Relaxed point defects in Li3InN2 (Ia-3)

Each is one defect in a periodic cell, named by the atoms that it adds and removes. Nearby atoms may have rearranged, and its site needn't be the most stable one. Unless it was free, the lattice is the bulk crystal's, which may come from another functional.

One In vacancy (In15Li48N32, net moment 1 μB), relaxed in r2SCAN:
95
Lattice="0 0 -10.0929 0 10.0929 0 10.0929 0 0" pbc="T T T"
N 7.499 2.562 -10.084
N 2.486 2.457 -10.043
N 5.044 5.071 -10.037
N 7.616 7.577 -10.014
N 0.575 9.68 -9.737
Li 6.056 1.554 -9.064
Li 3.848 3.565 -8.965
Li 8.42 1.162 -8.928
Li 1.078 1.436 -8.938
Li 8.951 6.483 -8.923
Li 1.467 8.296 -8.906
In 6.202 8.883 -8.878
Li 3.772 1.169 -8.804
In 8.843 3.736 -8.801
Li 6.529 6.193 -8.821
In 3.792 6.355 -8.806
Li 1.536 3.623 -8.721
Li 6.151 3.881 -8.563
Li 1.102 5.968 -8.63
Li 8.994 8.791 -8.598
N 4.944 2.405 -7.558
N 0.033 2.525 -7.571
N 7.588 10.009 -7.572
N 2.556 5.024 -7.546
N 7.588 5.02 -7.529
N 0.096 7.468 -7.513
N 5.156 7.491 -7.545
Li 9.07 1.066 -6.665
Li 1.09 3.954 -6.479
Li 6.22 6.186 -6.486
In 6.354 1.234 -6.35
Li 4.059 8.737 -6.428
In 1.315 8.907 -6.353
In 3.806 3.784 -6.277
In 8.879 6.233 -6.252
Li 1.525 6.25 -6.287
Li 6.337 8.567 -6.251
Li 1.117 1.627 -6.225
Li 8.932 3.465 -6.16
Li 3.929 6.46 -6.151
Li 8.644 8.917 -6.24
Li 3.704 1.173 -6.121
Li 6.587 3.944 -6.129
N 2.528 2.491 -5.062
N 2.588 7.625 -5.078
N 0.005 10.048 -5.077
N 5.054 10.078 -5.086
N 7.539 2.505 -5.026
N 0.027 5.032 -4.978
N 5.077 5.041 -5.023
N 7.612 7.55 -5.048
Li 9.048 8.521 -4.051
Li 1.525 1.084 -3.959
Li 1.239 6.512 -3.956
Li 6.589 9.003 -3.977
In 8.858 1.239 -3.854
Li 3.882 1.534 -3.895
Li 6.231 3.567 -3.887
Li 8.621 3.908 -3.864
Li 3.616 6.194 -3.87
In 1.281 3.752 -3.752
In 6.338 6.318 -3.76
In 3.82 8.872 -3.723
Li 6.18 1.217 -3.622
Li 1.152 8.95 -3.583
Li 3.972 3.934 -3.501
Li 9.031 6.168 -3.475
N 7.532 0.055 -2.563
N 2.521 5.085 -2.582
N 2.497 0.03 -2.544
N 5.07 2.53 -2.536
N 10.048 2.517 -2.537
N 7.572 5.033 -2.518
N 0.046 7.632 -2.526
N 5.068 7.579 -2.52
Li 5.973 9.119 -1.631
Li 1.131 1.197 -1.498
Li 8.932 3.874 -1.495
Li 3.827 6.343 -1.47
In 8.61 8.686 -1.443
In 3.734 1.33 -1.281
In 1.172 6.194 -1.275
Li 1.595 8.787 -1.267
Li 6.469 1.212 -1.22
Li 8.759 1.555 -1.231
In 6.242 3.852 -1.229
Li 3.45 4.016 -1.095
Li 1.06 3.458 -0.956
Li 8.471 6.037 -1.017
Li 6.121 6.638 -1.033
Li 3.864 8.708 -0.673
N 5.117 0.109 -0.09
N 9.768 0.303 -0.146
N 2.544 7.377 -0.12
N 9.995 5.017 -0.02
